Relaxed structures: P63/mmc ScTe(10-10) on Fm-3m Co2MnAl(111)

1 cell of ScTe(10-10) on 4 of Co2MnAl(111), with [1-210] along [10-1]; the film is strained by +0.8% and −3.2% in the plane and +1.1% along its normal. The learned potential PET-MAD placed the film on the substrate, for up to three pairs of terminations. DFT then relaxed up to 6 Å on each side of the interface, with the rest of the substrate held and the rest of the film rigid, and the same atoms of each slab alone.

The interface (16 Al, 32 Co, 16 Mn, 16 Sc and 16 Te atoms), relaxed in r2SCAN+rVV10:
96
Lattice="3.992 0 0 0 13.8288 0 0 0 43.2" pbc="T T F"
Al 1.996 1.152 7.444
Al 0 4.61 7.444
Al 1.996 8.067 7.444
Al 0 11.524 7.444
Co 0 2.305 8.259
Co 1.996 5.762 8.259
Co 0 9.219 8.259
Co 1.996 12.676 8.259
Mn 0 0 9.074
Mn 1.996 3.457 9.074
Mn 0 6.914 9.074
Mn 1.996 10.372 9.074
Co 1.996 1.152 9.889
Co 0 4.61 9.889
Co 1.996 8.067 9.889
Co 0 11.524 9.889
Al 0 2.305 10.704
Al 1.996 5.762 10.704
Al 0 9.219 10.704
Al 1.996 12.676 10.704
Co 0 0 11.519
Co 1.996 3.457 11.519
Co 0 6.914 11.519
Co 1.996 10.372 11.519
Mn 1.996 1.152 12.334
Mn 0 4.61 12.334
Mn 1.996 8.067 12.334
Mn 0 11.524 12.334
Co 0 2.305 13.148
Co 1.996 5.762 13.148
Co 0 9.219 13.148
Co 1.996 12.676 13.148
Al 0 0 13.963
Al 1.996 3.457 13.963
Al 0 6.914 13.963
Al 1.996 10.372 13.963
Co 1.996 1.157 14.796
Co 0 4.615 14.791
Co 1.996 8.063 14.783
Co 0 11.527 14.761
Mn 0 2.316 15.617
Mn 1.996 5.756 15.61
Mn 0 9.218 15.593
Mn 1.996 12.675 15.603
Co 0 0.006 16.396
Co 1.996 3.468 16.441
Co 0 6.911 16.375
Co 1.996 10.347 16.404
Al 0 4.626 17.232
Al 1.996 8.053 17.221
Al 0 11.519 17.156
Al 1.996 1.165 17.255
Co 0 9.227 18.1
Co 1.996 12.657 18.072
Co 0 2.338 18.152
Co 1.996 5.758 18.205
Mn 0 6.993 18.735
Mn 0 0.044 18.788
Mn 1.996 10.274 18.832
Mn 1.996 3.474 18.894
Co 0 11.506 19.545
Co 0 4.833 19.692
Co 1.996 1.07 19.841
Co 1.996 7.918 19.784
Te 1.996 12.344 20.642
Sc 0.001 2.572 20.757
Sc 0 9.409 20.852
Te 1.997 7.774 22.403
Te 1.997 1.315 22.592
Sc 0.001 6.183 23.721
Te 0.001 11.283 23.653
Sc 0.001 2.708 24.094
Sc 1.997 9.555 24.842
Sc 1.997 13.11 24.81
Te 1.997 4.508 25.072
Te 0.001 7.883 26.108
Te 0.001 0.867 26.191
Te 1.997 11.332 27.304
Sc 1.996 2.641 27.387
Sc 1.998 6.195 27.39
Sc 0.001 9.556 28.535
Sc 0.001 13.108 28.531
Te 0.001 4.418 28.618
Te 1.996 0.991 29.663
Te 1.996 7.846 29.668
Te 3.99 11.332 30.998
Sc 0 2.451 31.096
Sc 0.001 6.387 31.106
Te 1.995 4.415 31.95
Sc 1.993 9.403 31.947
Sc 1.994 13.265 31.943
Te 3.99 0.733 33.573
Te 3.991 8.105 33.579
Sc 1.994 2.761 34.207
Sc 1.994 6.075 34.199
Te 3.991 4.418 35.604

The strained slab of P63/mmc ScTe(10-10) alone (16 Sc and 16 Te atoms), relaxed in r2SCAN+rVV10:
32
Lattice="3.992 0 0 0 13.8288 0 0 0 28.8" pbc="T T F"
Te 2.006 11.375 6.739
Sc 0.009 9.715 8.115
Sc 0.01 13.034 8.118
Te 2.006 1.234 8.751
Te 2.005 7.689 8.754
Sc 0.01 2.496 10.373
Sc 0.009 6.422 10.373
Te 0.01 11.372 10.367
Sc 2.007 9.431 11.246
Sc 2.006 13.317 11.237
Te 2.006 4.459 11.394
Te 0.01 0.953 12.666
Te 0.011 7.96 12.67
Sc 2.007 2.68 13.836
Sc 2.008 6.234 13.839
Te 2.007 11.371 13.753
Sc 0.011 9.595 14.983
Sc 0.011 13.146 14.979
Te 0.011 4.456 15.067
Te 2.006 1.029 16.111
Te 2.006 7.885 16.116
Te 0.008 11.371 17.446
Sc 0.01 2.489 17.544
Sc 0.011 6.426 17.555
Te 2.005 4.453 18.398
Sc 2.003 9.441 18.395
Sc 2.005 13.304 18.392
Te 0.008 0.772 20.022
Te 0.009 8.144 20.028
Sc 2.004 6.114 20.647
Sc 2.004 2.8 20.655
Te 0.009 4.457 22.053

The interface (16 Al, 32 Co, 16 Mn, 16 Sc and 16 Te atoms), relaxed in r2SCAN+rVV10:
96
Lattice="3.992 0 0 0 13.8288 0 0 0 43.2" pbc="T T F"
Co 0 0 7.489
Co 1.996 3.457 7.489
Co 0 6.914 7.489
Co 1.996 10.372 7.489
Al 1.996 1.152 8.303
Al 0 4.61 8.303
Al 1.996 8.067 8.303
Al 0 11.524 8.303
Co 0 2.305 9.118
Co 1.996 5.762 9.118
Co 0 9.219 9.118
Co 1.996 12.676 9.118
Mn 0 0 9.933
Mn 1.996 3.457 9.933
Mn 0 6.914 9.933
Mn 1.996 10.372 9.933
Co 1.996 1.152 10.748
Co 0 4.61 10.748
Co 1.996 8.067 10.748
Co 0 11.524 10.748
Al 0 2.305 11.563
Al 1.996 5.762 11.563
Al 0 9.219 11.563
Al 1.996 12.676 11.563
Co 0 0 12.378
Co 1.996 3.457 12.378
Co 0 6.914 12.378
Co 1.996 10.372 12.378
Mn 1.996 1.152 13.193
Mn 0 4.61 13.193
Mn 1.996 8.067 13.193
Mn 0 11.524 13.193
Co 0 2.305 14.008
Co 1.996 5.762 14.008
Co 0 9.219 14.008
Co 1.996 12.676 14.008
Al 0 0.009 14.806
Al 1.996 3.461 14.813
Al 0 6.911 14.834
Al 1.996 10.368 14.826
Co 0 11.524 15.62
Co 1.996 1.164 15.657
Co 0 4.608 15.671
Co 1.996 8.07 15.65
Mn 0 9.216 16.448
Mn 1.996 12.669 16.425
Mn 0 2.305 16.479
Mn 1.996 5.771 16.466
Co 1.996 3.466 17.268
Co 0 6.919 17.33
Co 1.996 10.365 17.31
Co 0 13.823 17.256
Al 0 11.513 18.006
Al 1.996 1.143 18.097
Al 0 4.624 18.127
Al 1.996 8.074 18.074
Co 0 9.248 18.893
Co 1.996 12.634 18.86
Co 0 2.232 19.025
Co 1.996 5.824 19.01
Mn 1.996 3.507 19.592
Mn 0 13.686 19.584
Mn 0 6.954 19.768
Mn 1.996 10.388 19.806
Sc 1.996 1.066 21.107
Te 0 3.256 21.409
Sc 1.996 5.573 21.605
Te 0 13.065 22.204
Te 0 7.59 22.586
Sc 0 1.783 24.094
Sc 1.996 9.097 24.071
Te 1.996 4.096 24.235
Sc 1.996 12.822 24.196
Sc 0 5.904 25.197
Te 0 10.963 25.294
Te 1.997 0.876 26.317
Te 1.996 7.586 26.447
Te 0.001 4.179 27.577
Sc 0 9.317 27.661
Sc 0.001 12.871 27.663
Sc 1.997 2.403 28.808
Sc 1.997 5.955 28.804
Te 1.996 11.093 28.892
Te 3.991 0.693 29.941
Te 3.992 7.666 29.936
Te 1.993 4.179 31.271
Sc 1.996 9.126 31.369
Sc 1.996 13.063 31.38
Sc 3.989 2.25 32.22
Sc 3.99 6.112 32.216
Te 3.991 11.09 32.223
Te 1.993 7.409 33.846
Te 1.995 0.952 33.852
Sc 3.99 9.437 34.48
Sc 3.989 12.751 34.472
Te 1.995 11.094 35.877

The interface (16 Al, 32 Co, 16 Mn, 16 Sc and 16 Te atoms), relaxed in r2SCAN+rVV10:
96
Lattice="3.992 0 0 0 13.8288 0 0 0 43.2" pbc="T T F"
Co 1.996 1.152 7.253
Co 0 4.61 7.253
Co 1.996 8.067 7.253
Co 0 11.524 7.253
Mn 0 2.305 8.068
Mn 1.996 5.762 8.068
Mn 0 9.219 8.068
Mn 1.996 12.676 8.068
Co 0 0 8.883
Co 1.996 3.457 8.883
Co 0 6.914 8.883
Co 1.996 10.372 8.883
Al 1.996 1.152 9.698
Al 0 4.61 9.698
Al 1.996 8.067 9.698
Al 0 11.524 9.698
Co 0 2.305 10.513
Co 1.996 5.762 10.513
Co 0 9.219 10.513
Co 1.996 12.676 10.513
Mn 0 0 11.328
Mn 1.996 3.457 11.328
Mn 0 6.914 11.328
Mn 1.996 10.372 11.328
Co 1.996 1.152 12.142
Co 0 4.61 12.142
Co 1.996 8.067 12.142
Co 0 11.524 12.142
Al 0 2.305 12.957
Al 1.996 5.762 12.957
Al 0 9.219 12.957
Al 1.996 12.676 12.957
Co 0 0 13.772
Co 1.996 3.457 13.772
Co 0 6.914 13.772
Co 1.996 10.372 13.772
Mn 1.996 1.152 14.575
Mn 0 4.614 14.584
Mn 1.996 8.056 14.567
Mn 0 11.521 14.574
Co 0 2.298 15.399
Co 1.996 5.758 15.427
Co 0 9.196 15.406
Co 1.996 12.681 15.42
Al 1.996 3.461 16.208
Al 0 6.891 16.249
Al 1.996 10.368 16.185
Al 0 13.827 16.214
Co 1.996 1.154 17.021
Co 0 4.602 17.035
Co 1.996 8.054 16.973
Co 0 11.523 17.009
Mn 0 2.296 17.804
Mn 1.996 5.732 17.94
Mn 0 9.22 17.86
Mn 1.996 12.693 17.88
Co 0 0.046 18.739
Co 1.997 3.407 18.692
Co 1.997 10.384 18.667
Co 0 6.816 18.863
Al 1.996 8.093 19.235
Al 0.001 11.499 19.341
Al 1.996 1.167 19.431
Al 0.001 4.453 19.403
Sc 1.998 5.679 21.14
Sc 1.997 10.202 21.151
Te 0.002 7.947 21.303
Te 0.001 12.041 22.181
Te 0.002 3.814 22.59
Sc 1.998 2.25 23.983
Te 1.998 7.153 24.081
Sc 0.002 9.454 24.091
Sc 1.998 12.317 24.159
Sc 0.002 5.414 25.146
Te 0.002 0.37 25.211
Te 1.998 10.418 26.242
Te 1.998 3.726 26.383
Te 0.002 7.145 27.505
Sc 0.003 2.009 27.591
Sc 0.002 12.284 27.588
Sc 1.998 5.37 28.735
Sc 1.998 8.921 28.732
Te 1.998 0.231 28.819
Te 0.001 3.66 29.868
Te 0.001 10.633 29.863
Te 1.994 7.146 31.199
Sc 1.998 2.201 31.307
Sc 1.997 12.093 31.297
Sc 3.991 5.216 32.147
Sc 3.991 9.078 32.144
Te 0 0.228 32.151
Te 1.996 3.919 33.78
Te 1.995 10.375 33.774
Sc 3.991 1.889 34.4
Sc 3.991 12.404 34.407
Te 1.996 0.232 35.805
